Relaxed surfaces of SrGdMnCrO6 (P21)

Miller indices refer to the conventional cell with roughly a = 5.4 Å, b = 5.4 Å, c = 7.6 Å, beta = 90.0°. A slab's termination, or an adsorbate's site, needn't be the most stable one. Unless it was free, the lattice is the bulk crystal's, which may come from another functional.

A (001) slab (4 Cr, 4 Gd, 4 Mn, 24 O and 4 Sr atoms, net moment 30 μB), relaxed in r2SCAN+U with the first 18 atoms held:
40
Lattice="5.3786 0 0 0 5.4048 0 0 0 28.9475" pbc="T T F"
Gd 4.006 0.248 11.579
O 4.407 2.638 11.601
Gd 1.356 2.951 11.579
O 0.955 5.34 11.558
O 2.539 1.569 13.128
O 2.877 4.219 13.13
Cr 1.328 0.032 13.49
Mn 4.044 2.728 13.477
O 5.14 1.202 13.61
O 0.159 3.854 13.606
O 3.763 2.747 15.338
Sr 1.298 2.603 15.399
Sr 4.055 5.306 15.397
O 1.59 0.045 15.458
O 5.195 1.151 17.19
O 0.214 3.904 17.187
Mn 1.309 0.026 17.319
Cr 4.025 2.734 17.306
O 3.87 2.739 7.671
O 1.498 0.035 7.777
Sr 1.364 2.614 7.839
Sr 4.007 5.308 7.839
O 0.252 3.872 9.55
Mn 1.306 0.019 9.643
O 5.168 1.112 9.551
Cr 4.038 2.726 9.618
O 2.445 1.545 9.951
O 2.851 4.305 9.953
O 2.46 1.514 17.692
O 2.796 4.28 17.697
O 4.428 2.626 19.179
O 0.874 5.358 19.247
Gd 3.918 0.263 19.252
Gd 1.328 2.932 19.271
O 2.556 1.491 20.788
O 2.758 4.225 20.776
Cr 1.141 0.085 21.084
Mn 3.982 2.811 21.15
O 0.14 4.004 21.331
O 5.269 1.283 21.359

A (11-2) slab (8 Cr, 8 Gd, 8 Mn, 48 O and 8 Sr atoms, net moment 62 μB), relaxed in r2SCAN+U with the first 32 atoms held:
80
Lattice="7.625 0 0 0.0429 10.7883 0 0 0 26.0228" pbc="T T F"
O 4.845 4.613 11.365
O 0.977 9.843 11.538
Sr 4.755 7.348 11.572
Sr 0.894 7.381 11.607
Mn 6.751 10.122 11.634
O 4.868 10.544 11.564
Cr 2.911 4.73 11.652
Mn 6.7 4.731 11.671
Cr 2.924 10.128 11.659
Gd 4.97 2.133 11.753
Gd 1.129 2.153 11.773
O 0.955 4.644 12.074
O 6.941 0.905 12.719
O 3.106 3.127 12.781
O 6.445 6.131 12.891
O 3.118 8.61 12.924
O 2.605 0.623 13.114
O 6.38 3.539 13.133
O 6.566 8.954 13.098
O 3.146 5.846 13.282
O 1.051 7.306 14.064
O 4.765 1.747 14.237
Mn 2.914 2.026 14.333
O 1.031 2.448 14.263
Sr 0.961 10.04 14.272
Sr 4.725 10.073 14.307
Cr 6.712 2.033 14.358
Mn 2.906 7.424 14.37
Cr 6.742 7.423 14.351
Gd 1.176 4.826 14.452
Gd 4.96 4.845 14.473
O 4.786 7.337 14.774
O 2.85 5.999 7.781
O 3.009 0.381 8.024
O 6.606 3.616 7.954
O 6.69 9.525 7.97
O 0.902 1.886 8.63
O 5.018 7.428 8.658
Sr 1.007 4.922 8.827
O 0.906 7.787 8.844
Cr 6.71 8.012 8.8
Mn 2.872 1.983 8.949
Sr 4.731 4.896 8.898
Mn 2.942 7.398 8.852
Cr 6.783 2.294 8.972
Gd 1.187 10.287 9.093
Gd 4.847 10.374 9.148
O 4.861 1.957 9.265
O 2.645 3.527 10.046
O 3.119 9.056 9.965
O 6.888 0.485 10.109
O 6.877 5.869 10.239
O 2.785 6.251 10.494
O 6.453 8.699 10.469
O 2.57 0.871 10.578
O 6.941 3.109 10.638
O 3.123 3.632 15.408
O 6.936 5.822 15.376
O 6.84 0.455 15.537
O 2.709 8.892 15.471
O 2.748 0.861 15.875
O 2.611 6.242 15.86
O 6.516 3.245 15.997
O 6.904 8.514 16.007
Sr 4.791 1.805 17.004
O 4.724 5.094 17.002
Cr 2.901 9.836 17.041
O 4.89 9.925 17.012
Mn 6.8 10.235 17.02
Sr 0.908 1.978 17.114
Cr 2.94 4.471 17.074
O 1.073 4.618 17.086
Mn 6.722 4.861 17.1
Gd 1.035 7.437 17.052
Gd 4.913 7.471 17.063
O 0.983 9.93 17.359
O 6.807 6.467 18.015
O 2.985 8.209 18.006
O 6.662 0.777 18.141
O 3.042 3.152 18.103

A (112) slab (8 Cr, 8 Gd, 8 Mn, 48 O and 8 Sr atoms, net moment 64 μB), relaxed in r2SCAN+U with the first 32 atoms held:
80
Lattice="7.625 0 0 -0.0311 10.7967 0 0 0 26.0745" pbc="T T F"
O 4.771 0.788 11.41
O 4.755 5.651 11.606
O 1.02 6.36 11.574
Sr 0.863 8.817 11.645
Sr 4.724 8.852 11.611
Mn 2.92 0.693 11.688
Cr 6.718 0.668 11.695
Mn 2.875 6.054 11.692
Cr 6.711 6.074 11.691
Gd 1.135 3.253 11.811
Gd 4.975 3.273 11.791
O 1.037 0.764 12.111
O 3.111 2.247 12.787
O 6.946 4.445 12.81
O 3.087 7.502 12.876
O 6.411 10.012 12.98
O 2.62 4.837 13.094
O 6.386 1.896 13.2
O 6.535 7.329 13.22
O 3.122 10.407 13.262
O 0.946 8.891 14.107
O 0.961 2.956 14.303
O 4.851 3.666 14.271
Sr 4.694 6.122 14.342
Sr 0.93 6.157 14.308
Cr 2.917 3.379 14.388
Mn 6.706 3.36 14.389
Cr 2.893 8.77 14.392
Mn 6.72 8.795 14.385
Gd 1.181 0.578 14.488
Gd 4.966 0.558 14.508
O 4.836 8.866 14.808
O 6.602 1.934 7.891
O 2.818 10.416 7.888
O 6.738 7.051 8.027
O 3.026 5.283 8.107
O 1.136 3.469 8.607
Sr 0.92 0.856 8.833
O 4.703 8.737 8.838
Sr 4.816 0.8 8.938
Mn 6.756 3.352 8.937
O 1.114 8.51 8.917
Mn 6.737 8.66 8.937
Cr 2.894 9.1 8.929
Cr 2.878 3.785 8.979
Gd 1.034 6.206 9.139
Gd 4.961 6.204 9.173
O 4.72 3.524 9.263
O 6.883 4.989 10.002
O 6.817 10.28 10.037
O 2.643 1.905 10.247
O 3.078 7.166 10.178
O 2.529 4.564 10.578
O 6.468 7.549 10.562
O 2.737 9.994 10.554
O 6.924 2.307 10.679
O 3.091 1.764 15.414
O 6.913 10.372 15.437
O 2.722 7.233 15.541
O 6.878 4.888 15.572
O 6.532 2.144 15.874
O 6.907 7.713 15.902
O 2.608 9.9 15.968
O 2.79 4.587 16.117
O 4.801 0.264 17.013
Cr 6.73 0.376 17.107
Sr 4.68 3.227 17.09
Cr 6.747 5.683 17.143
Mn 2.847 6.249 17.097
Gd 0.968 8.726 17.092
Gd 4.868 8.701 17.085
O 0.989 0.627 17.206
Mn 2.905 0.643 17.195
Sr 1.05 3.119 17.169
O 5.097 6.237 17.22
O 0.689 6.285 17.519
O 6.683 4.327 18.133
O 2.935 7.805 18.056
O 6.732 9.546 18.058
O 2.987 2.1 18.228

A (001) slab (8 Cr, 8 Gd, 8 Mn, 48 O and 8 Sr atoms, net moment 60 μB), relaxed in r2SCAN+U:
80
Lattice="5.4048 0 0 0 10.7572 0 0 0 30.7963" pbc="T T F"
O 2.692 6.993 7.784
O 0.055 9.126 7.767
Sr 5.36 6.765 7.88
Sr 2.629 9.389 7.887
O 1.244 0.157 9.405
O 3.919 5.168 9.408
O 1.157 5.497 9.488
Cr 2.766 6.564 9.512
O 3.904 10.551 9.516
Mn 0.054 9.49 9.561
Mn 0.053 3.977 9.748
Cr 2.745 1.34 9.831
O 4.288 7.893 9.917
O 1.554 8.22 9.931
O 4.219 2.568 10.121
O 1.493 2.813 10.128
O 2.652 6.366 11.521
Gd 0.274 6.787 11.545
Gd 2.988 9.292 11.528
O 5.365 9.773 11.519
O 2.603 0.856 11.619
Gd 0.212 1.332 11.577
Gd 2.929 4.036 11.59
O 5.272 4.531 11.66
O 4.198 2.494 13.117
O 1.554 2.831 13.115
O 4.23 7.87 13.1
O 1.578 8.221 13.098
Mn 2.715 1.325 13.494
Cr 0.005 4.069 13.494
Mn 2.723 6.709 13.477
Cr 0.035 9.434 13.465
O 1.186 0.242 13.638
O 1.203 5.63 13.609
O 3.856 10.594 13.603
O 3.816 5.217 13.662
O 2.742 1.619 15.341
O 2.736 7.018 15.312
Sr 5.292 1.317 15.408
Sr 2.577 4.074 15.415
Sr 5.28 6.709 15.381
Sr 2.589 9.466 15.389
O 0.034 3.764 15.484
O 0.039 9.163 15.456
O 1.114 5.565 17.134
O 1.154 0.188 17.193
O 3.905 5.153 17.188
O 3.888 10.541 17.158
Cr 2.738 1.348 17.331
Mn 0.021 4.074 17.319
Cr 2.707 6.713 17.302
Mn 0.012 9.457 17.303
O 4.28 2.561 17.698
O 1.528 2.913 17.696
O 4.256 7.951 17.681
O 1.496 8.288 17.679
O 2.57 6.251 19.136
Gd 0.226 6.746 19.206
Gd 2.914 9.45 19.219
O 5.305 9.926 19.177
O 2.663 1.01 19.277
Gd 0.286 1.49 19.268
Gd 2.977 3.996 19.251
O 5.355 4.416 19.275
O 4.195 7.969 20.668
O 1.517 8.214 20.675
O 4.256 2.562 20.865
O 1.585 2.889 20.879
Mn 2.755 6.806 21.048
Cr 0.043 9.442 20.965
Mn 2.757 1.292 21.235
O 1.202 0.231 21.28
Cr 0.063 4.219 21.284
O 3.859 5.285 21.308
O 1.217 5.614 21.388
O 3.947 10.626 21.392
Sr 5.331 1.393 22.91
Sr 2.657 4.017 22.916
O 2.757 1.657 23.029
O 5.395 3.789 23.013
